Relaxed structures: amorphous SiO2/HfO2 with an oxide layer of 75% Cs and 25% Ca

Each slab has the added oxide between SiO2 below and HfO2 above. Learned potentials melted, quenched and relaxed it. DFT then relaxed only its middle, for up to 12 steps.

A slab (Ca2Cs6Hf24O101Si24), relaxed in r2SCAN:
157
Lattice="10.5 0 0 0 10.5 0 0 0 30" pbc="T T F"
O 7.592 0.254 5.265
O 5.003 0.852 5.255
O 8.409 8.034 5.27
O 2.281 0.068 5.541
O 10.147 10.115 5.491
O 7.334 5.437 5.642
O 4.732 4.597 5.705
O 6.743 2.852 5.81
Si 8.635 9.6 5.792
Si 6.46 1.243 5.925
O 3.147 2.494 6.008
O 2.041 4.934 5.978
Si 3.574 0.929 6.053
O 9.927 5.965 6.075
Si 8.407 6.592 6.1
Si 6.264 4.363 6.26
Si 3.355 4.049 6.393
Si 0.918 10.482 6.439
Si 0.693 5.272 6.846
O 0.814 1.424 7.162
O 8.428 9.501 7.402
O 3.861 0.274 7.529
O 6.341 0.931 7.518
O 0.218 3.897 7.511
O 7.872 6.981 7.593
O 0.94 9.397 7.643
O 5.873 8.886 7.708
O 6.105 4.55 7.892
O 3.555 4.084 8.019
O 1.153 6.205 8.074
Si 7.405 8.448 8.097
Si 5.293 10.36 8.17
Si 0.314 2.493 8.252
O 9.287 2.164 8.645
Si 4.897 4.13 8.932
Si 1.544 9.346 9.214
O 3.201 9.087 9.41
O 1.262 2.556 9.543
O 5.15 2.649 9.522
Si 0.505 6.504 9.543
O 9.397 6.56 9.594
O 7.652 8.498 9.704
O 5.296 10.491 9.845
O 1.005 7.99 9.932
O 1.258 0.13 10.077
O 4.624 5.222 10.074
Si 8.886 2.171 10.232
O 6.994 6.108 10.444
Si 5.801 1.577 10.501
O 7.38 1.595 10.46
Si 8.213 7.165 10.496
O 0.822 5.33 10.616
Si 4.233 9.175 10.629
O 9.022 3.728 10.705
O 4.998 7.792 10.776
Si 1.059 1.654 10.934
Si 5.497 6.237 10.994
O 9.896 1.248 11.089
Si 10.33 4.327 11.5
O 2.431 1.41 11.842
O 5.118 1.599 11.915
O 0.734 3.078 11.936
O 8.611 7.42 12.033
O 3.919 9.828 12.047
O 5.329 5.788 12.49
Si 3.765 0.924 12.597
O 9.827 5.178 12.771
Cs 2.734 4.707 13.111
Si 8.932 6.44 13.376
O 7.53 5.767 13.892
O 3.88 1.164 14.137
Si 5.892 5.53 14.061
Cs 10.14 10.177 14.155
O 5.597 3.957 14.375
O 9.702 7.227 14.489
O 5.165 6.59 14.97
O 2.756 3.497 15.707
Cs 3.881 9.129 15.667
Hf 4.504 2.814 15.783
Cs 8.393 3.265 15.952
Cs 1.636 6.141 16.345
O 10.317 1.164 16.443
Cs 7.389 7.636 16.577
O 4.248 1.146 16.942
Ca 1.702 1.997 17.008
O 5.245 3.83 17.284
Ca 9.746 0.762 18.604
O 0.76 3.171 18.64
O 0.54 9.295 18.746
O 8.54 2.901 18.843
O 3.241 6.205 18.827
O 5.743 6.296 18.845
O 8.4 9.316 18.83
O 3.189 9.526 18.825
O 5.676 9.49 18.754
O 8.517 6.119 18.914
O 0.5 6.155 18.887
Hf 4.38 0.718 18.955
O 3.419 2.648 18.96
Hf 4.525 4.532 19.013
Hf 9.863 4.448 19.373
Hf 4.556 7.889 19.382
Hf 9.831 7.852 19.396
O 6.087 1.16 19.91
O 0.863 0.971 20.267
O 6.061 4.214 20.258
Hf 7.163 9.676 20.311
Hf 7.388 2.602 20.436
Hf 1.922 2.684 20.376
Hf 7.124 6.131 20.398
Hf 1.792 9.671 20.351
Hf 1.905 6.138 20.452
O 3.34 0.797 20.804
O 0.731 4.409 20.84
O 3.292 4.475 20.814
O 0.73 7.867 20.833
O 6.004 7.921 20.754
O 8.424 0.832 20.872
O 8.514 4.437 20.94
O 3.248 7.857 20.894
O 8.483 7.856 20.922
O 2.103 2.634 22.532
O 7.352 2.637 22.543
O 2.101 6.138 22.537
O 7.348 6.14 22.549
O 2.099 9.629 22.532
O 7.346 9.633 22.545
O 4.632 2.633 22.733
O 9.879 2.635 22.738
O 4.631 6.133 22.73
O 9.877 6.135 22.737
O 4.628 9.631 22.739
O 9.875 9.631 22.741
Hf 3.519 0.882 23.016
Hf 8.767 0.883 23.027
Hf 3.517 4.383 23.015
Hf 8.765 4.384 23.03
Hf 3.514 7.881 23.018
Hf 8.761 7.883 23.032
Hf 0.857 2.631 24.121
Hf 6.102 2.632 24.127
Hf 0.852 6.132 24.123
Hf 6.096 6.132 24.13
Hf 0.855 9.629 24.122
Hf 6.1 9.631 24.13
O 2.15 0.879 24.486
O 4.955 0.884 24.549
O 7.397 0.885 24.498
O 10.21 0.883 24.55
O 2.15 4.378 24.489
O 4.953 4.385 24.547
O 7.396 4.38 24.505
O 2.15 7.885 24.496
O 4.953 7.879 24.549
O 7.396 7.887 24.51
O 10.209 4.385 24.552
O 10.208 7.88 24.554

A slab (Ca2Cs6Hf24O101Si24), relaxed in r2SCAN:
157
Lattice="10.5 0 0 0 10.5 0 0 0 30" pbc="T T F"
O 1.678 7.81 5.137
O 2.26 10.498 5.369
O 1.025 2.388 5.579
O 1.518 5.007 5.634
O 9.948 6.637 5.602
O 4.038 8.484 5.789
O 7.526 5.428 5.908
Si 1.042 6.544 5.918
Si 2.509 8.99 5.895
Si 2.102 1.363 6.245
O 3.497 2.172 6.234
O 5.747 3.474 6.309
O 9.637 4.157 6.327
O 5.216 6.1 6.269
O 5.687 0.768 6.394
Si 0.705 3.779 6.354
Si 9.001 5.64 6.456
Si 4.978 2.168 6.849
Si 6.244 4.941 6.755
Si 4.938 7.596 6.797
O 6.199 8.6 7.069
O 2.074 9.091 7.447
O 1.365 6.654 7.517
Si 6.011 10.142 7.536
O 1.629 1.094 7.793
O 8.922 6.267 7.948
O 0.963 3.523 7.956
O 7.383 0.137 8.203
O 4.189 7.248 8.165
O 9.574 1.588 8.253
O 6.573 4.87 8.362
Si 1.471 7.997 8.443
O 4.911 2.234 8.492
Si 0.591 2.062 8.596
O 4.709 10.22 8.561
O 10.448 8.305 8.87
Si 8.236 1.189 9.072
Si 9.511 7.019 9.233
O 7.513 2.598 9.296
Si 4.655 1.043 9.571
Si 6.977 4.046 9.693
Si 3.802 7.105 9.703
O 2.348 7.851 9.8
O 10.369 5.91 10.111
O 0.616 2.077 10.213
O 3.578 5.566 10.162
O 8.354 7.597 10.213
O 8.571 0.387 10.425
O 3.285 1.31 10.43
O 5.648 4.019 10.569
O 8.137 4.707 10.61
O 4.929 7.757 10.64
O 5.8 1.087 10.71
Si 4.426 4.744 11.283
Si 9.543 5.128 11.279
Si 0.295 2.276 11.785
Si 8.35 7.664 11.837
Si 3.238 1.987 11.931
O 3.488 3.592 11.917
Si 8.577 0.146 12.013
O 10.301 3.844 11.958
Si 5.249 7.435 12.22
Si 5.986 1.473 12.33
O 9.031 9.085 12.311
O 4.867 5.821 12.417
O 9.227 6.348 12.364
O 6.871 7.513 12.402
O 9.742 1.225 12.47
O 1.713 1.89 12.522
O 7.124 0.302 12.719
O 4.361 1.212 12.839
O 6.455 2.825 12.919
Cs 1.676 9.07 12.978
O 4.43 8.366 13.158
Cs 7.321 5.103 14.623
Ca 4.912 9.244 15.128
Cs 3.335 4.888 15.281
O 6.911 8.169 15.627
O 2.46 9.33 15.731
Cs 9.795 8.134 16.096
O 4.433 7.3 16.168
Cs 6.492 1.83 16.367
O 8.726 0.436 17.127
O 1.707 6.556 17.064
Hf 2.926 8.086 17.139
Cs 1.111 1.027 17.191
O 5.508 5.311 17.215
Hf 6.263 7.374 17.203
O 8.026 6.116 17.421
O 4.956 9.477 17.463
O 3.369 3.619 18.811
Ca 1.607 5.172 18.826
O 7.105 8.581 18.766
Hf 8.379 10.29 18.84
O 10.076 9.15 18.887
O 6.797 3.564 18.987
O 9.979 4.075 18.956
Hf 4.978 4.82 19.013
O 2.97 8.903 19.024
O 6.516 0.755 19.117
Hf 8.215 5.167 19.093
O 3.107 1.001 19.259
Hf 4.654 10.249 19.312
O 3.711 6.322 19.404
O 6.4 6.079 19.824
O 8.828 1.398 20.138
O 8.785 6.685 20.312
O 1.216 6.702 20.361
Hf 6.694 2.267 20.54
Hf 3.36 2.491 20.528
Hf 10.287 8.117 20.538
Hf 10.019 2.898 20.578
Hf 2.938 7.733 20.592
Hf 6.967 7.795 20.606
O 4.973 1.237 20.943
O 5.004 8.799 20.866
O 1.484 3.389 20.952
O 5.01 3.772 20.982
O 8.378 3.864 21.108
O 8.447 9.16 21.087
O 1.461 9.141 21.169
O 3.216 2.625 22.723
O 6.718 2.626 22.724
O 10.218 2.627 22.726
O 3.218 7.876 22.712
O 6.715 7.878 22.712
O 10.218 7.881 22.71
O 3.218 5.149 22.918
O 6.718 5.15 22.916
O 10.218 5.152 22.906
O 3.217 10.402 22.907
O 6.717 10.402 22.91
O 10.217 10.407 22.908
Hf 1.467 4.035 23.207
Hf 4.967 4.036 23.208
Hf 8.468 4.035 23.208
Hf 1.466 9.287 23.194
Hf 4.966 9.286 23.192
Hf 8.467 9.289 23.193
Hf 3.217 1.368 24.302
Hf 6.717 1.368 24.304
Hf 10.218 1.368 24.306
Hf 3.218 6.624 24.299
Hf 6.719 6.624 24.299
Hf 10.218 6.623 24.293
O 1.467 0.218 24.725
O 4.966 0.219 24.723
O 8.467 0.219 24.727
O 1.468 2.661 24.679
O 4.966 2.661 24.677
O 8.466 2.661 24.68
O 1.463 5.474 24.728
O 4.968 5.474 24.731
O 8.471 5.475 24.728
O 1.466 7.914 24.665
O 4.965 7.915 24.666
O 8.464 7.914 24.662

A slab (Ca2Cs6Hf24O101Si24), relaxed in r2SCAN:
157
Lattice="10.5 0 0 0 10.5 0 0 0 30" pbc="T T F"
O 5.72 2.302 5.249
O 0.426 2.668 5.184
O 3.056 2.138 5.307
O 8.345 2.953 5.337
O 6.562 4.777 5.815
Si 6.883 3.196 5.945
Si 9.728 3.36 6.045
Si 4.426 1.811 6.098
Si 1.737 2.535 6.14
O 4.343 6.039 6.139
O 10.031 4.957 6.17
O 3.531 8.483 6.218
O 1.696 6.511 6.318
O 4.562 0.267 6.474
Si 3.181 6.99 6.72
O 1.871 3.975 6.909
Si 5.746 5.693 6.864
Si 0.891 5.282 7.01
O 1.403 1.349 7.216
Si 4.098 9.515 7.34
O 6.633 6.939 7.352
O 4.299 2.592 7.521
O 6.863 2.815 7.539
O 9.836 2.84 7.599
O 9.449 0.381 8.074
Si 0.095 1.511 8.172
O 5.412 4.876 8.225
O 5.341 8.984 8.23
Si 5.512 3.273 8.339
O 3.284 7.019 8.354
O 7.892 8.933 8.402
O 0.522 5.616 8.549
O 2.936 9.624 8.492
Si 6.588 8.017 8.556
Si 8.772 9.995 9.21
Si 2.86 8.238 9.37
O 0.423 1.613 9.758
O 5.52 2.908 9.888
O 1.412 7.788 9.86
Si 0.644 6.385 9.993
O 6.574 7.203 9.967
O 10.084 9.636 10.11
O 7.766 0.239 10.282
O 9.693 6.847 10.589
O 3.849 8.254 10.611
Si 0.363 0.382 10.898
Cs 8.918 3.638 10.856
O 1.269 5.307 10.997
Si 5.03 3.604 11.283
O 3.48 3.962 11.322
O 5.885 5.002 11.436
O 1.752 0.07 11.508
Si 6.423 6.536 11.458
Si 8.223 0.002 11.847
O 4.919 10.231 11.928
O 9.649 0.802 11.991
Si 9.112 7.439 12.004
Si 4.431 8.688 12.036
O 8.396 8.9 12.068
Si 2.233 4.658 12.177
O 7.867 6.391 12.215
O 5.596 7.599 12.34
O 5.441 2.463 12.356
O 7.148 0.584 12.902
Si 5.514 0.915 12.941
O 2.911 5.934 12.949
O 1.488 3.631 13.097
O 10.214 7.37 13.165
O 3.364 8.509 13.255
Ca 2.425 0.213 13.55
Si 3.143 7.056 14.127
O 4.641 0.809 14.251
O 0.672 9.674 14.355
Si 0.311 8.132 14.542
Cs 9.792 4.567 14.87
O 1.701 7.288 14.903
Cs 4.113 3.722 15.123
O 4.286 6.731 15.129
Cs 8.661 0.219 15.603
O 7.472 2.74 15.623
O 9.862 7.842 15.797
Cs 6.807 7.087 16.432
Hf 7.229 3.274 17.413
O 5.48 4.234 17.479
O 8.526 4.789 17.507
Ca 0.906 7.843 17.474
Cs 5.027 10.415 17.598
O 7.553 1.584 18.623
O 2.613 8.827 18.87
O 3.062 1.137 19.024
O 0.202 6.397 19.009
O 7.301 9.193 18.981
O 10.43 1.163 19.126
O 10.344 9.134 19.073
O 3.273 3.812 19.225
O 0.107 3.891 19.28
Hf 5.093 4.93 19.319
Hf 8.945 5.07 19.447
Hf 8.72 0.028 19.506
O 7.052 4.059 19.501
O 3.508 6.299 19.453
O 6.16 6.619 19.462
Hf 1.575 0.021 19.573
Hf 1.766 5.132 19.774
O 5.281 1.437 20.599
Hf 3.472 2.345 20.643
O 8.656 6.724 20.585
Hf 3.253 7.943 20.604
Hf 6.932 8.031 20.561
Hf 10.392 7.795 20.687
Hf 6.92 2.483 20.756
Hf 10.442 2.496 20.775
O 8.63 1.346 21.026
O 1.648 1.344 21.116
O 1.607 6.664 21.093
O 5.078 8.775 21.071
O 5.11 3.943 21.152
O 8.845 3.905 21.189
O 1.612 9.195 21.185
O 8.738 9.203 21.168
O 1.66 3.858 21.27
O 3.413 2.714 22.843
O 6.921 2.712 22.846
O 10.411 2.714 22.846
O 3.412 7.966 22.836
O 6.916 7.961 22.838
O 10.41 7.965 22.835
O 3.41 5.238 23.039
O 6.913 5.238 23.038
O 10.409 5.239 23.038
O 3.415 10.492 23.032
O 6.914 10.489 23.027
O 10.41 10.492 23.029
Hf 1.658 4.125 23.328
Hf 5.161 4.126 23.33
Hf 8.661 4.121 23.333
Hf 1.66 9.378 23.316
Hf 5.163 9.375 23.319
Hf 8.662 9.372 23.316
Hf 3.413 1.461 24.424
Hf 6.914 1.454 24.425
Hf 10.411 1.457 24.425
Hf 3.409 6.714 24.422
Hf 6.912 6.711 24.424
Hf 10.409 6.713 24.422
O 1.661 0.31 24.844
O 5.166 0.31 24.848
O 8.66 0.305 24.846
O 8.662 2.749 24.807
O 1.663 2.751 24.799
O 5.161 2.752 24.799
O 1.658 8.005 24.788
O 5.157 8.006 24.794
O 8.661 8.004 24.794
O 1.658 5.564 24.852
O 5.161 5.566 24.852
O 8.659 5.562 24.855

A slab (Ca2Cs6Hf24O101Si24), relaxed in r2SCAN:
157
Lattice="10.5 0 0 0 10.5 0 0 0 30" pbc="T T F"
O 8.34 2.939 5.192
O 9.342 5.638 5.432
O 2.795 9.296 5.622
O 4.373 0.968 5.78
O 0.444 3.66 5.79
O 0.24 7.899 5.756
Si 9.357 4.074 5.878
O 2.63 5.498 5.897
O 7.881 7.636 6.153
O 5.598 9.187 6.202
O 5.832 3.13 6.321
Si 9.432 7.019 6.299
Si 4.148 9.952 6.328
O 2.979 3.093 6.397
Si 1.805 4.212 6.522
O 5.072 6.774 6.49
Si 1.552 8.604 6.495
Si 4.413 2.364 6.629
Si 7.42 2.819 6.601
Si 6.339 7.835 6.767
Si 3.541 6.37 6.945
O 8.438 3.956 7.276
O 2.469 7.542 7.36
O 0.802 9.751 7.359
O 7.462 1.465 7.534
O 9.897 6.681 7.839
O 3.784 10.035 7.92
O 1.189 4.68 7.979
O 4.423 2.023 8.217
O 3.766 5.393 8.22
O 6.7 7.83 8.344
Si 0.62 0.262 8.598
O 9.77 1.144 8.585
O 1.883 1.278 8.598
Si 3.447 0.871 8.782
Si 0.252 5.694 8.84
Si 8.202 1.289 8.988
O 7.905 2.679 9.738
O 9.699 4.943 9.836
Si 4.161 5.499 9.828
O 1.048 6.648 9.832
O 5.714 5.932 9.879
Si 6.536 7.329 9.872
O 0.749 9.884 9.934
O 7.963 0.089 10.066
O 3.745 0.592 10.312
O 7.963 6.88 10.503
O 3.947 4.086 10.601
O 3.392 6.678 10.645
O 5.85 8.489 10.75
Si 8.834 5.624 11.046
Cs 0.92 2.859 11.125
Si 1.875 6.803 11.217
Si 7.506 2.888 11.291
O 5.951 2.623 11.501
Si 0.843 9.696 11.531
O 7.849 4.439 11.641
Si 8.341 0.134 11.689
O 1.446 8.241 11.836
Si 3.514 0.621 11.905
Si 4.606 3.428 11.996
O 9.833 10.047 12.044
O 8.349 1.729 12.087
O 1.944 0.211 12.194
O 1.63 5.688 12.337
O 9.626 6.207 12.3
Si 5.793 9.004 12.32
O 3.624 2.158 12.418
O 7.212 9.85 12.499
O 4.577 10.102 12.528
O 4.916 4.457 13.135
Si 0.249 5.439 13.33
O 10.467 3.897 13.373
Ca 6.688 5.885 13.406
O 5.665 7.836 13.35
O 0.424 6.268 14.674
O 7.803 6.008 15.14
Cs 3.502 6.13 15.457
Cs 1.511 2.829 15.891
Cs 1.528 9.375 15.935
Cs 7.315 3.021 15.99
Cs 7.222 9.193 15.952
Hf 9.397 6.149 16.233
O 9.732 8.057 16.628
O 9.798 4.266 16.675
O 8.47 6.179 18.227
O 3.16 5.895 18.324
O 5.774 5.894 18.252
O 0.429 6.171 18.343
O 3.172 9.904 18.327
O 5.787 9.897 18.27
O 0.497 2.521 18.444
O 3.245 2.66 18.405
O 5.734 2.668 18.359
O 0.488 9.778 18.419
O 8.496 2.538 18.494
O 8.496 9.755 18.507
Ca 4.524 7.899 18.62
Hf 9.84 4.321 18.741
Hf 9.8 8.001 18.737
Hf 4.553 0.927 18.852
Hf 4.556 4.387 18.893
Hf 9.809 0.892 19.011
Hf 1.894 6.182 19.902
Hf 7.122 6.158 19.856
Hf 7.065 9.646 19.95
Hf 1.908 2.639 19.987
Hf 7.117 2.66 19.993
Hf 1.951 9.643 19.959
O 0.806 4.389 20.14
O 0.769 7.936 20.119
O 6.096 7.886 20.091
O 5.974 0.933 20.287
O 5.998 4.399 20.303
O 8.522 4.424 20.334
O 0.769 0.896 20.372
O 3.293 0.923 20.441
O 3.208 7.908 20.399
O 8.555 7.861 20.36
O 8.487 0.92 20.496
O 3.285 4.379 20.46
O 2.115 2.657 22.097
O 7.366 2.657 22.087
O 2.116 6.156 22.099
O 7.367 6.156 22.087
O 2.115 9.659 22.098
O 7.366 9.658 22.088
O 4.641 2.652 22.293
O 9.893 2.654 22.288
O 4.641 6.152 22.291
O 9.894 6.154 22.286
O 4.64 9.652 22.293
O 9.892 9.652 22.289
Hf 3.527 0.903 22.585
Hf 8.78 0.903 22.573
Hf 3.527 4.402 22.584
Hf 8.78 4.403 22.572
Hf 3.529 7.902 22.583
Hf 8.78 7.902 22.572
Hf 0.863 2.652 23.68
Hf 6.117 2.651 23.674
Hf 0.862 6.152 23.68
Hf 6.116 6.151 23.674
Hf 0.863 9.652 23.68
Hf 6.117 9.651 23.675
O 7.41 0.905 24.045
O 7.409 4.404 24.043
O 7.409 7.904 24.042
O 2.157 0.906 24.057
O 4.97 0.902 24.106
O 10.216 0.902 24.101
O 2.157 4.403 24.056
O 4.97 4.402 24.105
O 10.216 4.404 24.102
O 2.157 7.905 24.054
O 4.969 7.901 24.105
O 10.215 7.901 24.102

A slab (Ca2Cs6Hf24O101Si24), relaxed in r2SCAN:
157
Lattice="10.5 0 0 0 10.5 0 0 0 30" pbc="T T F"
O 6.88 1.986 5.27
O 9.453 3.037 5.259
O 0.9 5.006 5.363
O 8.8 5.603 5.484
O 7.811 8.13 5.505
O 8.746 0.333 5.643
O 3.539 5.602 5.661
Si 8.409 1.913 5.846
O 6.226 5.941 5.763
O 4.389 0.881 5.922
Si 9.922 4.499 5.879
O 1.839 7.519 5.874
O 4.967 3.49 5.968
Si 2.026 5.938 6.127
Si 7.684 6.596 6.106
Si 5.539 1.998 6.193
O 10.185 8.838 6.192
O 2.057 10.131 6.174
Si 4.941 5.082 6.279
Si 8.664 9.329 6.253
Si 1.22 8.806 6.616
Si 3.386 0.126 6.964
O 8.416 2.32 7.417
O 10.035 4.465 7.508
O 3.985 9.291 7.649
O 5.978 1.661 7.738
O 1.813 5.718 7.728
O 7.998 6.759 7.721
O 8.048 9.364 7.773
O 4.933 5.23 7.883
O 3.024 1.074 8.207
O 1.264 8.725 8.238
O 1.68 3.224 8.305
Si 0.859 4.606 8.422
O 5.887 7.891 8.432
Si 7.259 2.281 8.532
Si 7.469 8.053 8.573
Si 4.512 8.521 8.951
Si 2.72 2.323 9.148
O 6.685 3.677 9.167
Si 5.177 4.302 9.178
O 4.122 3.107 9.337
O 3.573 7.296 9.401
O 7.936 1.404 9.704
Si 0.718 8.965 9.715
O 10.064 10.113 9.701
O 0.374 4.931 9.918
O 0.256 7.507 10.24
O 7.769 8.211 10.171
O 4.776 9.434 10.278
Si 9.174 0.725 10.521
O 4.898 5.231 10.481
O 2.183 1.897 10.583
Si 3.801 6.401 10.727
O 1.919 9.431 10.696
Si 0.744 6.118 10.947
O 10.13 1.838 11.16
O 2.348 5.934 11.196
Si 7.819 8.88 11.671
O 8.392 10.386 11.664
Si 4.781 8.888 11.817
Si 1.128 2.024 11.866
O 4.459 7.302 11.895
O 6.312 9.034 12.348
Si 1.952 9.651 12.31
O 0.028 6.121 12.378
O 8.781 8.036 12.634
O 1.39 0.596 12.698
O 3.585 9.601 12.676
Cs 4.81 2.59 12.778
O 1.372 3.256 12.765
O 1.007 8.513 12.986
Si 10.211 7.479 13.259
Cs 2.599 5.366 14.52
O 10.05 7.163 14.776
O 5.116 4.125 14.954
Cs 6.844 7.172 15.225
Cs 9.645 4.201 16.118
Cs 4.793 10.418 16.286
Cs 10.036 0.466 16.357
O 6.928 2.199 16.637
Hf 5.599 3.576 16.735
Ca 0.391 7.632 16.816
O 6.96 5.182 17.073
O 1.492 5.671 17.096
O 2.226 8.887 17.119
O 8.609 8.743 17.346
O 3.794 2.619 17.406
O 3.732 0.193 18.791
O 0.974 3.463 18.791
O 6.12 7.355 18.825
O 1.196 0.369 18.911
Ca 7.457 2.047 18.908
O 5.947 3.757 18.909
O 6.511 10.482 18.919
Hf 2.668 2.094 18.956
Hf 1.938 5.549 18.951
Hf 7.172 5.46 19.01
O 0.831 7.454 18.979
Hf 7.633 8.786 19.012
Hf 2.421 9.069 19.033
O 8.691 4.206 19.347
O 3.361 6.966 19.358
O 3.288 4.167 19.668
O 8.518 6.881 19.691
O 9.281 1.748 20.055
O 9.19 9.299 20.228
Hf 5.094 0.192 20.399
Hf 10.278 3.517 20.372
Hf 0.029 0.315 20.54
Hf 4.977 7.409 20.51
O 3.84 1.872 20.587
Hf 4.948 3.571 20.607
Hf 10.195 7.466 20.555
O 3.86 9.075 20.656
O 0.696 5.492 20.771
O 6.003 5.505 20.892
O 1.145 2.026 21.044
O 6.308 1.985 20.987
O 6.369 8.924 21.006
O 1.133 9.014 20.999
O 5.126 0.247 22.643
O 10.375 0.245 22.64
O 5.124 3.745 22.644
O 10.374 3.74 22.635
O 5.124 7.245 22.642
O 10.372 7.244 22.636
O 2.405 0.244 22.834
O 7.655 0.249 22.838
O 2.404 3.746 22.831
O 7.653 3.747 22.837
O 2.404 7.245 22.835
O 7.654 7.248 22.843
Hf 1.29 1.994 23.116
Hf 6.539 1.998 23.127
Hf 1.292 5.493 23.117
Hf 6.542 5.497 23.128
Hf 1.292 8.995 23.119
Hf 6.542 8.999 23.125
Hf 3.877 0.244 24.226
Hf 9.129 0.247 24.226
Hf 3.875 3.744 24.226
Hf 9.129 3.745 24.224
Hf 3.878 7.244 24.227
Hf 9.132 7.245 24.227
O 2.732 1.997 24.642
O 5.175 1.995 24.603
O 10.427 1.996 24.596
O 2.732 5.494 24.648
O 5.176 5.496 24.602
O 10.427 5.493 24.592
O 2.733 8.995 24.649
O 5.175 8.994 24.599
O 10.427 8.99 24.595
O 7.984 1.998 24.651
O 7.986 5.496 24.653
O 7.986 9.001 24.653

A slab (Ca2Cs6Hf24O101Si24), relaxed in r2SCAN:
157
Lattice="10.5 0 0 0 10.5 0 0 0 30" pbc="T T F"
O 8.882 0.385 5.027
O 0.942 1.291 5.121
O 6.196 0.616 5.34
O 3.593 0.827 5.255
O 0.524 9.231 5.25
O 0.556 6.672 5.482
Si 10.387 0.167 5.607
O 7.774 2.646 5.821
O 2.601 3.229 5.763
Si 7.65 1.052 5.873
Si 2.325 1.642 5.864
O 9.667 4.363 5.979
O 2.803 8.039 5.987
Si 1.197 8.036 6.103
Si 4.857 0.524 6.238
O 7.023 5.058 6.243
O 5.389 7.23 6.17
Si 0.125 5.529 6.548
Si 8.195 3.984 6.6
O 4.294 5.002 6.574
Si 5.708 5.776 6.831
Si 4.173 8.086 6.847
O 4.696 9.592 6.939
Si 2.924 4.26 6.978
O 10.269 0.291 7.218
O 1.544 5.079 7.208
O 7.701 0.554 7.425
O 2.305 1.253 7.467
O 4.858 1.587 7.496
O 9.619 6.216 7.642
O 0.794 8.129 7.7
O 8.791 8.791 8.122
Si 8.999 10.402 8.128
O 8.339 3.732 8.196
O 3.883 7.493 8.341
Si 3.509 1.893 8.373
O 3.242 3.494 8.383
O 5.988 5.991 8.419
Si 9.894 7.629 8.378
Si 5.084 6.96 9.392
O 9.418 0.38 9.594
O 0.054 3.802 9.688
Si 8.926 3.807 9.718
O 3.63 1.321 9.848
O 10.171 7.348 9.937
O 5.766 8.299 9.908
Ca 1.889 8.563 9.936
O 8.498 5.255 10.409
O 8.28 2.511 10.461
O 4.479 6.026 10.553
O 7.148 10.404 10.659
Si 8.494 0.867 10.887
O 2.324 4.625 10.947
Si 1.026 3.666 11.003
Si 9.058 6.69 11.019
O 1.489 2.144 11.104
Cs 5.612 3.325 11.088
O 7.924 7.794 11.13
Si 2.718 1.094 11.233
Si 6.668 8.899 11.189
O 2.19 10.126 11.268
Si 3.145 5.912 11.538
O 2.333 7.24 11.476
O 9.024 0.749 12.335
O 0.088 4.005 12.267
O 9.825 6.479 12.405
O 3.671 1.474 12.466
O 5.932 8.873 12.566
O 3.693 5.552 13.049
Si 10.297 5.205 13.35
O 5.339 2.941 13.882
Cs 3.101 8.928 13.883
Si 3.937 2.212 13.954
O 2.665 3.311 13.995
O 1.28 5.582 13.98
Si 2.741 4.9 14.246
Cs 0.068 1.848 14.331
Cs 6.91 0.376 14.394
Cs 6.51 5.625 14.407
O 9.268 4.848 14.461
O 3.71 1.124 15.095
O 3.238 5.225 15.742
O 0.558 9.894 15.841
Cs 10.498 7.025 16.313
Ca 3.781 1.17 17.265
O 5.112 6.746 17.318
O 5.261 9.799 17.379
Hf 0.451 0.135 17.511
O 4.792 3.255 17.625
Hf 3.824 5.093 17.692
O 1.586 1.866 17.799
O 8.892 0.403 17.924
O 8.072 8.019 18.146
O 2.529 9.784 18.226
O 2.654 6.746 18.347
Hf 4.057 8.358 18.32
O 7.585 4.67 18.377
Hf 6.973 9.825 18.432
Hf 6.676 6.529 18.646
O 0.147 9.148 18.843
O 6.703 1.317 18.96
O 9.957 2.94 19.066
Hf 6.135 3.329 19.095
O 2.582 4.338 19.121
O 10.219 6.303 19.211
O 5.204 5.166 19.396
O 5.822 8.294 19.382
Hf 1.52 2.648 19.641
Hf 8.886 1.337 19.789
Hf 9.253 4.638 19.944
Hf 9.396 8.064 19.949
Hf 1.648 6.174 20.102
O 0.403 0.849 20.181
O 3.043 1.227 20.175
O 3.398 8.355 20.241
Hf 1.795 9.747 20.173
O 8.011 9.842 20.283
O 7.829 3.078 20.394
O 7.838 6.449 20.358
O 0.663 4.466 20.678
O 0.837 7.984 20.838
O 5.351 2.995 21.165
O 5.312 10.035 21.506
O 5.262 6.494 21.657
Hf 4.171 1.244 21.927
O 8.716 1.232 21.93
O 2.769 6.188 21.91
O 8.749 4.74 21.966
O 8.775 8.172 21.965
Hf 4.4 8.291 22.045
O 2.949 3.05 22.08
Hf 4.357 4.714 22.103
O 2.807 9.995 22.072
Hf 7.25 2.969 22.333
Hf 7.25 6.472 22.332
Hf 7.25 9.97 22.335
O 6.36 1.219 22.958
O 0.335 2.96 22.989
O 6.362 4.72 22.95
O 0.334 6.465 22.991
O 6.359 8.22 22.959
O 0.334 9.963 23
Hf 9.772 1.218 23.705
Hf 9.774 4.718 23.692
Hf 9.772 8.218 23.701
O 3.413 1.216 23.878
Hf 2.086 2.965 23.925
O 3.414 4.72 23.877
Hf 2.087 6.466 23.927
O 3.417 8.218 23.889
Hf 2.087 9.963 23.931
O 8.556 6.462 24.047
O 8.558 2.967 24.052
O 8.556 9.964 24.058
O 1.047 1.218 24.774
O 1.047 4.713 24.765
O 1.046 8.212 24.772
